Relaxed structures from a DFT study of these cases:
- rutile TiO2 with 3 Sc for Ti and 1 interstitial Sc in 16 formula units; lowest arrangement found, stress-free
- anatase TiO2 with 3 Sc for Ti and 1 interstitial Sc in 16 formula units; lowest arrangement found, stress-free

They can include metastable forms, forms that only their symmetry keeps from distorting, and reference structures, such as a clean host or a free molecule. Many lattices were held, and may come from another functional. Learned potentials proposed many of the starting structures, and made any amorphous part.

A crystal, started in the rutile structure (32 O, 4 Sc and 13 Ti atoms), loosely relaxed in PBEsol with the lattice free:
49
Lattice="4.7025 4.6013 5.9283 4.6921 4.6013 -5.9202 -4.9345 4.8333 -5.9282" pbc="T T T"
O 0.501 8.544 -10.507
Ti -0.165 9.402 -9.026
O 1.165 10.782 -8.767
O 0.76 8.397 -7.576
Ti -2.429 7.097 -7.48
Ti 2.064 7.083 -7.474
O -1.622 7.954 -6.057
Sc -0.228 4.825 -5.928
Ti 4.546 5.073 -5.934
O 1.341 6.198 -5.923
O 3.144 7.865 -5.927
Sc -0.099 9.316 -5.93
Sc 4.515 11.679 -5.909
O 3.821 10.263 -4.565
O 0.757 3.799 -4.357
O 3.75 5.642 -4.369
Sc -2.513 7.122 -4.415
Ti 2.071 7.076 -4.382
O 5.507 8.329 -4.387
O -1.031 5.677 -4.259
O 0.736 8.385 -4.275
Ti 4.493 9.4 -3.098
O 3.209 3.219 -3.038
O -1.537 3.306 -2.961
O 3.143 7.933 -2.964
O 6.08 10.704 -3.026
O 1.193 10.8 -2.998
Ti -0.175 4.796 -2.891
O 1.406 6.095 -2.9
Ti -0.22 9.316 -2.809
O 3.596 10.312 -1.656
O 5.437 8.427 -1.566
O 0.872 3.668 -1.543
O 3.82 5.5 -1.55
Ti 2.608 6.783 -1.506
Ti 6.68 7.157 -1.484
O -0.802 5.602 -1.327
O 0.516 8.525 -1.323
O 1.399 1.443 -0.1
Ti 0.025 4.246 -0.052
O 1.521 5.987 0.006
O 6.147 6.08 0.021
O 3.158 7.817 0.011
O 7.772 7.944 0.023
Ti 2.617 6.766 1.518
Ti 6.688 7.1 1.541
O 3.817 5.46 1.56
O 3.239 3.235 3.151
O 3.737 5.619 4.374

A crystal, started in the rutile structure (32 O, 4 Sc and 13 Ti atoms), loosely relaxed in PBEsol with the lattice free:
49
Lattice="4.7969 4.8909 5.935 4.7768 4.9046 -5.9302 -4.6219 4.7294 -5.9457" pbc="T T T"
O 1.176 8.697 -10.243
O -1.187 8.2 -9.01
Ti 0.179 9.522 -8.778
Ti 2.685 12.042 -7.545
Ti 2.471 7.173 -7.257
Sc -2.104 7.276 -7.338
O 1.072 8.734 -7.33
O 3.488 8.18 -5.991
O 3.561 12.892 -5.97
O 1.607 6.504 -5.774
O -1.26 7.994 -5.649
O 1.034 3.848 -4.458
O -0.838 5.503 -4.457
Ti 2.738 12.165 -4.48
Sc 0.161 7.225 -4.428
Ti 2.998 7.37 -4.373
O 1.195 8.945 -4.443
O 3.996 5.876 -4.325
O 5.694 8.797 -4.343
O 3.936 10.674 -4.276
O 1.654 6.568 -3.092
O -1.258 7.928 -3.047
O -1.376 3.187 -2.926
Ti -0.076 4.436 -2.945
O 6.193 6.403 -2.873
O 6.319 11.228 -2.927
O 3.547 8.237 -2.837
Ti 4.943 9.859 -2.85
O -0.852 5.684 -1.667
O 1.052 3.994 -1.567
Ti 2.377 7.327 -1.558
O 1.163 8.775 -1.648
O 5.871 8.807 -1.46
O 3.872 5.78 -1.449
O 4.069 10.55 -1.368
O 1.403 1.539 0.035
Sc 0.097 4.942 -0.027
Ti 4.95 5.239 0.015
O 1.552 6.466 -0.009
O 6.285 6.457 0.001
O 3.436 8.123 0.006
Ti 4.773 9.336 -0.005
Sc 0.224 9.553 -0.005
Ti 1.981 2.422 1.501
O 3.904 5.872 1.491
Ti 2.364 7.218 1.515
O 6.26 6.526 2.938
Ti 5.004 5.279 2.97
O 3.837 5.808 4.396

A crystal, started in the rutile structure (32 O, 4 Sc and 13 Ti atoms), loosely relaxed in PBEsol with the lattice free:
49
Lattice="4.9039 4.7807 5.9353 4.8935 4.7971 -5.94 -4.7233 4.6167 -5.948" pbc="T T T"
O 1.122 8.501 -10.424
Ti 0.515 9.595 -8.94
O 1.755 10.875 -8.887
O 1.04 8.412 -7.528
Ti 2.409 7.075 -7.308
Ti 2.703 11.847 -7.302
Ti -4.372 4.774 -5.955
O 3.405 8.105 -6.043
O 1.726 10.826 -6.026
O -3.159 6.078 -5.895
O 1.748 6.201 -5.837
O 0.751 3.745 -4.501
Sc 2.474 4.757 -4.493
O -0.898 5.618 -4.488
O 4.19 5.794 -4.482
Ti 2.613 7.596 -4.422
O 1.109 8.574 -4.383
O 4.031 10.271 -4.366
Ti 2.574 11.348 -4.412
O 5.912 8.524 -4.337
O 3.184 3.307 -3.266
O 1.81 6.24 -3.154
O -1.569 3.219 -2.968
Ti -0.303 4.499 -2.968
O 1.601 10.744 -3.001
O 6.485 10.896 -2.966
O 3.49 8.116 -2.877
Ti 5.143 9.474 -2.88
O 0.898 3.837 -1.715
O 3.981 5.707 -1.678
O -0.85 5.699 -1.588
Ti 2.552 6.964 -1.604
Sc 2.461 2.495 -1.544
O 1.064 8.475 -1.501
O 4.14 10.394 -1.491
O 5.854 8.564 -1.42
Sc 0.172 4.696 -0.048
Sc 4.814 4.825 -0.018
O 1.691 6.151 -0.044
O 3.392 7.989 -0.035
Ti 4.602 9.327 -0.027
O 3.312 3.403 0.103
O 8.134 8.155 0.056
Ti 2.557 2.55 1.524
Ti 2.462 6.932 1.485
O 3.92 5.754 1.609
O 3.385 3.39 3.001
Ti 4.791 4.813 3.089
O 4.028 5.712 4.519

A crystal, started in the rutile structure (32 O, 4 Sc and 13 Ti atoms), relaxed in PBEsol with the lattice free:
49
Lattice="4.582 4.692 5.9282 4.5731 4.6952 -5.9237 -4.8459 4.9594 -5.9306" pbc="T T T"
O 0.619 8.944 -10.544
Ti -0.128 9.631 -8.98
O -1.638 8.22 -8.867
O 0.751 8.781 -7.583
Sc 2.16 7.275 -7.441
Sc 2.051 11.927 -7.435
Ti 4.113 4.868 -5.852
Sc -0.159 9.539 -5.922
Ti 4.289 9.623 -5.925
O 1.334 6.251 -5.823
O 3.067 8.163 -5.794
O 1.152 11.107 -5.792
O -1.006 5.524 -4.612
O 3.539 5.699 -4.366
O 5.33 8.672 -4.44
O 3.479 10.485 -4.415
Ti 2.084 11.839 -4.387
O 0.907 3.866 -4.347
Ti 2.1 7.355 -4.327
O 0.779 8.67 -4.284
O -1.477 3.343 -3.164
Ti -0.242 4.8 -3.078
O 5.941 6.187 -3.147
O -1.598 8.229 -3.084
O 5.771 10.944 -3.057
O 1.23 6.263 -2.945
O 3.077 8.029 -2.867
Ti -0.21 9.559 -2.814
Ti 4.425 9.6 -2.825
O 3.667 5.579 -1.564
O 5.47 8.616 -1.554
Ti 2.074 2.721 -1.534
O 0.742 3.934 -1.492
O -1.078 5.677 -1.52
Ti 2.359 6.781 -1.52
O 0.664 8.87 -1.367
O 3.55 10.271 -1.358
O 1.266 1.61 -0.025
O 3.114 3.23 -0.029
O 1.281 6.181 -0.022
O 3.144 7.855 -0.024
Sc 2.093 9.573 -0.033
O 7.702 8.01 0.113
Ti 4.94 9.414 0.052
Ti 2.033 2.721 1.48
Ti 2.391 6.777 1.478
O 3.66 5.556 1.563
O 5.98 6.172 3.039
O 3.582 5.62 4.383

A crystal, started in the rutile structure (32 O, 4 Sc and 13 Ti atoms), relaxed in r2SCAN+rVV10 with the lattice free:
49
Lattice="4.5867 4.6897 5.9553 4.5781 4.6931 -5.9512 -4.8071 4.9145 -5.9578" pbc="T T T"
O 0.669 8.872 -10.585
Ti -0.085 9.574 -9.016
O -1.586 8.16 -8.908
O 0.794 8.753 -7.612
Sc 2.202 7.247 -7.476
Sc 2.08 11.88 -7.472
Ti 4.124 4.845 -5.882
O 1.351 6.239 -5.857
Sc -0.129 9.502 -5.948
Ti 4.327 9.588 -5.947
O 3.113 8.127 -5.823
O -0.988 5.52 -4.626
O 5.368 8.661 -4.452
O 0.932 3.856 -4.376
O 3.542 5.681 -4.396
Ti 2.152 7.315 -4.351
O 3.503 10.449 -4.442
Ti 2.095 11.811 -4.412
O 0.824 8.635 -4.313
O -1.448 3.33 -3.178
O 5.94 6.176 -3.164
Ti -0.221 4.788 -3.082
O -1.541 8.163 -3.093
O 5.785 10.935 -3.067
O 1.246 6.248 -2.962
O 3.108 8.012 -2.888
Ti -0.15 9.494 -2.835
Ti 4.433 9.594 -2.844
O 3.66 5.571 -1.58
O 5.484 8.617 -1.558
Ti 2.105 2.693 -1.539
O 0.775 3.916 -1.507
O -1.054 5.639 -1.522
Ti 2.356 6.781 -1.526
O 0.725 8.797 -1.377
O 3.556 10.272 -1.37
O 1.256 1.608 -0.022
O 3.125 3.218 -0.026
O 1.297 6.167 -0.021
O 3.184 7.828 -0.021
Sc 2.13 9.536 -0.02
O 5.986 6.156 0.139
O 7.714 7.998 0.105
Ti 4.962 9.406 0.052
Ti 2.059 2.702 1.491
Ti 2.392 6.771 1.489
O 3.65 5.54 1.583
O 5.981 6.162 3.048
O 3.597 5.591 4.408

A crystal, started in the rutile structure (32 O, 4 Sc and 13 Ti atoms), relaxed in LDA with the lattice free:
49
Lattice="4.5459 4.6507 5.8986 4.5387 4.6537 -5.8953 -4.7453 4.8546 -5.9009" pbc="T T T"
O 0.683 8.775 -10.487
Ti -0.076 9.472 -8.924
O -1.548 8.072 -8.826
O 0.807 8.66 -7.532
Sc 2.199 7.174 -7.405
Sc 2.07 11.76 -7.402
O -1.636 8.033 -5.926
Sc -0.115 9.407 -5.893
Ti 4.315 9.498 -5.889
Ti 4.098 4.8 -5.833
O 1.352 6.169 -5.804
O 3.103 8.043 -5.768
O -0.968 5.468 -4.584
O 5.329 8.589 -4.412
O 3.482 10.35 -4.4
Ti 2.084 11.705 -4.372
O 0.936 3.814 -4.324
O 3.511 5.628 -4.346
Ti 2.155 7.229 -4.324
O 0.831 8.546 -4.277
O -1.425 3.296 -3.149
O 5.885 6.121 -3.139
O -1.507 8.069 -3.059
Ti -0.202 4.754 -3.039
O 5.742 10.841 -3.037
O 1.239 6.186 -2.933
O 3.093 7.94 -2.862
Ti -0.124 9.39 -2.817
Ti 4.393 9.513 -2.828
O 3.627 5.522 -1.569
O 5.439 8.537 -1.556
Ti 2.098 2.649 -1.522
O 0.78 3.88 -1.488
O -1.038 5.585 -1.508
Ti 2.335 6.743 -1.512
O 0.753 8.7 -1.358
O 3.522 10.182 -1.353
O 1.231 1.595 -0.021
O 1.288 6.122 -0.021
O 3.189 7.76 -0.02
Ti 4.918 9.306 0.048
Sc 2.127 9.444 -0.007
O 5.918 6.109 0.133
O 7.643 7.928 0.099
Ti 2.051 2.668 1.478
Ti 2.376 6.723 1.478
O 3.624 5.486 1.574
O 5.924 6.105 3.021
O 3.572 5.539 4.357
